Relaxed structures: Fm-3m NbC(100) on Fm-3m ZrC(100)

9 cells of NbC(100) on 8 of ZrC(100), with [01-1] along [001]; the film is strained by −0.9% and −0.9% in the plane and +0.4% along its normal. The learned potential PET-MAD placed the film on the substrate, for up to three pairs of terminations. DFT then relaxed up to 6 Å on each side of the interface, with the rest of the substrate held and the rest of the film rigid, and the same atoms of each slab alone.

The interface (94 C, 54 Nb and 40 Zr atoms), relaxed in r2SCAN+rVV10:
188
Lattice="6.6543 6.6543 0 -6.6543 6.6543 0 0 0 38.4" pbc="T T F"
C -1.665 4.987 7.649
C 1.662 4.987 7.649
C -4.992 8.315 7.649
C -1.665 8.315 7.649
C 1.662 8.315 7.649
C 4.989 8.315 7.649
C -1.665 11.642 7.649
C 1.662 11.642 7.649
Zr -0.003 3.326 7.725
Zr 3.324 3.326 7.725
Zr -3.33 6.654 7.725
Zr -0.003 6.654 7.725
Zr 3.324 6.654 7.725
Zr 6.652 6.653 7.725
Zr -0.003 9.981 7.725
Zr 3.324 9.981 7.725
Zr -1.665 1.665 10.018
Zr 1.662 1.665 10.018
C -0.003 3.325 9.98
C 3.324 3.325 9.98
Zr -4.992 4.992 10.018
Zr -1.665 4.992 10.018
Zr 1.662 4.992 10.018
Zr 4.989 4.992 10.018
C -3.33 6.652 9.98
C -0.003 6.652 9.98
C 3.324 6.652 9.98
C 6.651 6.652 9.98
Zr -1.665 8.319 10.018
Zr 1.662 8.319 10.018
C -0.003 9.98 9.98
C 3.324 9.98 9.98
Zr 0 0 12.338
C -1.664 1.664 12.338
C 1.664 1.664 12.338
Zr -3.327 3.327 12.338
Zr 0 3.327 12.338
Zr 3.327 3.327 12.338
C -4.991 4.991 12.338
C -1.664 4.991 12.338
C 1.664 4.991 12.338
C 4.991 4.991 12.338
Zr -3.327 6.654 12.338
Zr 0 6.654 12.338
Zr 3.327 6.654 12.338
C -1.664 8.318 12.338
C 1.664 8.318 12.338
Zr 0 9.982 12.338
C 0.002 0.003 14.714
Zr -1.668 1.684 14.659
Zr 1.666 1.687 14.663
C 0.014 3.337 14.718
C 3.318 3.334 14.709
Zr -4.967 4.991 14.658
Zr -1.655 4.991 14.706
Zr 1.654 4.991 14.669
Zr 4.96 4.991 14.668
C 0.014 6.645 14.717
C 3.318 6.647 14.709
C -3.329 6.663 14.689
Zr -1.668 8.298 14.659
Zr 1.666 8.295 14.663
C 0.002 9.978 14.714
C 3.326 9.973 14.688
C -1.698 4.992 16.95
Zr 0 10.041 16.885
Zr 0 13.248 16.885
C -1.673 1.705 17.01
C 1.664 1.705 17.005
C -4.951 4.99 17.025
C 4.973 4.991 17.036
Zr -3.398 6.682 16.968
Zr 3.406 6.689 16.975
Zr -0.015 6.791 17.049
C -1.673 8.276 17.01
C 1.663 8.277 17.004
Zr -3.249 9.946 16.974
Zr 3.258 9.954 16.969
Zr -0.016 3.19 17.051
C 1.584 4.992 17.414
C -1.738 4.972 18.331
C 2.298 4.987 18.647
Nb 4.641 4.99 19.45
C 0.132 2.784 19.545
Nb -4.529 4.988 19.475
C -4.288 7.169 19.516
C 0.13 7.191 19.543
C 4.536 7.2 19.534
C -2.118 9.433 19.535
C 2.365 9.463 19.515
C 0.086 11.643 19.476
Nb -2.049 2.658 19.625
Nb 0.188 4.989 19.599
Nb -2.049 7.324 19.629
Nb 2.294 2.64 19.677
Nb 2.293 7.339 19.677
Nb 0.118 0.617 19.794
Nb 0.118 9.361 19.794
C 0.123 0.565 21.827
C -2.088 2.759 21.786
C 2.324 2.752 21.799
Nb 0.095 2.863 21.818
C -4.329 4.989 21.752
C 0.135 4.989 21.76
C 4.555 4.989 21.752
Nb -4.247 7.129 21.815
Nb 0.095 7.115 21.818
Nb 4.51 7.132 21.827
C -2.088 7.22 21.787
C 2.324 7.226 21.799
C 0.123 9.413 21.827
Nb -2.144 9.501 21.827
Nb 2.407 9.503 21.815
Nb -2.101 4.989 21.934
Nb 2.376 4.989 21.934
Nb 0.09 11.643 21.854
Nb 0.112 0.542 24.009
Nb -2.103 2.771 24.004
Nb 2.349 2.76 24
Nb -4.294 4.989 24.023
Nb 0.111 4.989 24.029
C 2.32 4.989 24.047
Nb 4.545 4.989 24.027
Nb -2.103 7.208 24.003
Nb 2.349 7.218 24.001
Nb 0.112 9.436 24.009
C 0.124 2.761 24.066
C -2.086 4.989 24.052
C -4.327 7.21 24.058
C 0.125 7.217 24.066
C 4.563 7.215 24.063
C -2.092 9.418 24.063
C 2.327 9.423 24.058
C 0.123 11.643 24.07
C 0.12 0.553 26.295
C -2.098 2.771 26.295
Nb 0.12 2.771 26.295
C 2.338 2.771 26.295
C -4.316 4.989 26.295
Nb -2.098 4.989 26.295
C 0.12 4.989 26.295
Nb 2.338 4.989 26.295
C 4.556 4.989 26.295
Nb -4.316 7.207 26.295
C -2.098 7.207 26.295
Nb 0.12 7.207 26.295
C 2.338 7.207 26.295
Nb 4.556 7.207 26.295
Nb -2.098 9.425 26.295
C 0.12 9.425 26.295
Nb 2.338 9.425 26.295
Nb 0.12 11.643 26.295
Nb 0.118 0.553 28.494
Nb -2.1 2.772 28.494
C 0.119 2.771 28.547
Nb 2.337 2.772 28.494
Nb -4.318 4.99 28.494
C -2.1 4.99 28.547
Nb 0.118 4.99 28.494
C 2.337 4.99 28.547
Nb 4.555 4.99 28.494
C -4.318 7.208 28.547
Nb -2.1 7.208 28.494
C 0.119 7.208 28.547
Nb 2.337 7.208 28.494
C 4.555 7.208 28.547
C -2.1 9.426 28.547
Nb 0.119 9.426 28.494
C 2.337 9.426 28.547
C 0.119 11.644 28.547
Nb 0.12 2.774 30.62
Nb -2.099 4.992 30.62
Nb 2.338 4.992 30.62
Nb -4.317 7.21 30.62
Nb 0.12 7.21 30.62
Nb 4.556 7.21 30.62
Nb -2.099 9.428 30.62
Nb 2.338 9.428 30.62
Nb 0.12 11.646 30.62
C 0.121 0.554 30.845
C -2.098 2.772 30.845
C 2.339 2.772 30.845
C -4.316 4.99 30.845
C 0.121 4.99 30.845
C 4.557 4.99 30.845
C -2.097 7.208 30.845
C 2.339 7.208 30.845
C 0.121 9.426 30.845

The strained slab of Fm-3m NbC(100) alone (54 C and 54 Nb atoms), relaxed in r2SCAN+rVV10:
108
Lattice="6.6543 6.6543 0 -6.6543 6.6543 0 0 0 25.6" pbc="T T F"
C 0.006 2.775 7.129
C 0.006 7.199 7.108
C 0.006 11.635 7.142
C -2.222 4.981 7.182
C 2.23 4.981 7.186
C -4.424 7.2 7.156
C 4.432 7.2 7.153
C -2.222 9.428 7.172
C 2.23 9.428 7.175
Nb 0.005 0.547 7.341
Nb -2.216 2.77 7.359
Nb 2.225 2.77 7.358
Nb -4.428 4.983 7.358
Nb 0.005 4.984 7.352
Nb 4.438 4.983 7.36
Nb -2.215 7.201 7.352
Nb 2.225 7.201 7.351
Nb 0.005 9.423 7.35
C 0.007 0.535 9.416
C -2.236 2.791 9.422
C 2.244 2.79 9.422
C -4.413 4.971 9.421
C 0.007 4.965 9.423
C 4.422 4.971 9.422
C -2.241 7.194 9.421
C 2.249 7.194 9.421
C 0.007 9.454 9.421
Nb 0.002 2.707 9.516
Nb -2.162 5.02 9.504
Nb 2.175 5.019 9.504
Nb -4.485 7.219 9.511
Nb 0.002 7.223 9.521
Nb 4.499 7.22 9.512
Nb -2.16 9.37 9.507
Nb 2.172 9.371 9.506
Nb 0.003 11.679 9.514
Nb 0.005 0.553 11.648
Nb -2.189 2.759 11.656
C 0.006 2.777 11.723
Nb 2.199 2.757 11.658
Nb -4.452 4.988 11.662
C -2.229 4.981 11.72
Nb 0.005 4.989 11.66
C 2.241 4.979 11.72
Nb 4.468 4.99 11.661
C -4.414 7.197 11.722
Nb -2.186 7.208 11.657
C 0.008 7.196 11.727
Nb 2.201 7.206 11.659
C 4.425 7.199 11.722
C -2.232 9.432 11.721
Nb 0.002 9.407 11.652
C 2.238 9.429 11.721
C 0.009 11.632 11.721
C 0.005 0.549 13.935
C -2.213 2.767 13.935
Nb 0.005 2.767 13.935
C 2.223 2.767 13.935
C -4.432 4.985 13.935
Nb -2.214 4.985 13.935
C 0.005 4.985 13.935
Nb 2.223 4.985 13.935
C 4.441 4.985 13.935
Nb -4.432 7.203 13.935
C -2.213 7.203 13.935
Nb 0.005 7.203 13.935
C 2.223 7.203 13.935
Nb 4.441 7.203 13.935
Nb -2.213 9.421 13.935
C 0.005 9.421 13.935
Nb 2.223 9.421 13.935
Nb 0.005 11.639 13.935
Nb 0.003 0.549 16.135
Nb -2.215 2.768 16.135
Nb 2.221 2.768 16.135
Nb -4.433 4.986 16.135
Nb 0.003 4.986 16.135
Nb 4.439 4.986 16.135
Nb -2.215 7.204 16.135
Nb 2.221 7.204 16.135
Nb 0.003 9.422 16.135
C 0.003 2.768 16.188
C -2.215 4.986 16.188
C 2.221 4.986 16.188
C -4.433 7.204 16.188
C 0.003 7.204 16.188
C 4.439 7.204 16.188
C -2.215 9.422 16.188
C 2.221 9.422 16.188
C 0.003 11.64 16.188
Nb 0.004 2.77 18.261
Nb -2.214 4.988 18.261
Nb 2.222 4.988 18.261
Nb -4.432 7.206 18.261
Nb 0.004 7.206 18.261
Nb 4.44 7.206 18.261
Nb -2.214 9.424 18.261
Nb 2.222 9.424 18.261
Nb 0.004 11.642 18.261
C 0.005 0.55 18.485
C -2.213 2.768 18.485
C 2.223 2.768 18.485
C -4.431 4.986 18.485
C 0.005 4.986 18.485
C 4.441 4.986 18.485
C -2.213 7.204 18.485
C 2.223 7.204 18.485
C 0.005 9.422 18.485
